Relaxed surfaces of GeTeSe2Th4 (P4/mmm)

Miller indices refer to the conventional cell with roughly a = 6.0 Å, c = 6.0 Å. A slab's termination, or an adsorbate's site, needn't be the most stable one. Unless it was free, the lattice is the bulk crystal's, which may come from another functional.

A (100) slab (3 Ge, 6 Se, 3 Te and 12 Th atoms), relaxed in r2SCAN+rVV10 with the first 8 atoms held:
24
Lattice="6.0673 0 0 0 6.0626 0 0 0 30.7883" pbc="T T F"
Ge 0 0 13.877
Th 3.034 0 13.877
Th 0 3.031 13.877
Se 3.034 3.031 13.877
Th 0 0 16.911
Te 3.034 0 16.911
Se 0 3.031 16.911
Th 3.034 3.031 16.911
Ge 0 0 7.639
Se 3.034 3.031 7.664
Th 3.034 0 7.845
Th 0 3.031 8.038
Th 0 0 10.822
Te 3.034 0 10.839
Th 3.034 3.031 10.768
Se 0 3.031 10.925
Ge 0 0 19.821
Se 3.034 3.031 19.822
Th 0 3.031 19.98
Th 3.034 0 20.146
Th 0 0 22.674
Th 3.034 3.031 22.661
Se 0 3.031 23.084
Te 3.034 0 23.549

A (001) slab (3 Ge, 6 Se, 3 Te and 12 Th atoms), relaxed in r2SCAN+rVV10 with the first 8 atoms held:
24
Lattice="6.0673 0 0 0 6.0673 0 0 0 30.7764" pbc="T T F"
Th 0 0 13.873
Se 3.034 0 13.873
Se 0 3.034 13.873
Th 3.034 3.034 13.873
Ge 0 0 16.904
Th 3.034 0 16.904
Th 0 3.034 16.904
Te 3.034 3.034 16.904
Se 3.034 0 7.6
Se 0 3.034 7.6
Th 3.034 3.034 7.917
Th 0 0 8.065
Th 3.034 0 10.729
Th 0 3.034 10.729
Ge 0 0 10.928
Te 3.034 3.034 10.874
Se 3.034 0 19.84
Se 0 3.034 19.84
Th 0 0 19.926
Th 3.034 3.034 20.109
Th 3.034 0 22.717
Th 0 3.034 22.717
Ge 0 0 23.028
Te 3.034 3.034 23.471
